Relaxed surfaces of LaBiOSeS (P4/nmm)

Miller indices refer to the conventional cell with roughly a = 4.1 Å, c = 14.1 Å. A slab's termination, or an adsorbate's site, needn't be the most stable one. Unless it was free, the lattice is the bulk crystal's, which may come from another functional.

A (001) slab (2 Bi, 2 La, 2 O, 2 S and 2 Se atoms), relaxed in r2SCAN+rVV10:
10
Lattice="4.1028 0 0 0 4.1028 0 0 0 26.7196" pbc="T T F"
Se 1.026 1.026 7.839
Bi 3.077 3.077 8.273
S 3.077 3.077 10.749
La 1.026 1.026 12.135
O 3.077 1.026 13.36
O 1.026 3.077 13.36
La 3.077 3.077 14.584
S 1.026 1.026 15.97
Bi 1.026 1.026 18.446
Se 3.077 3.077 18.88
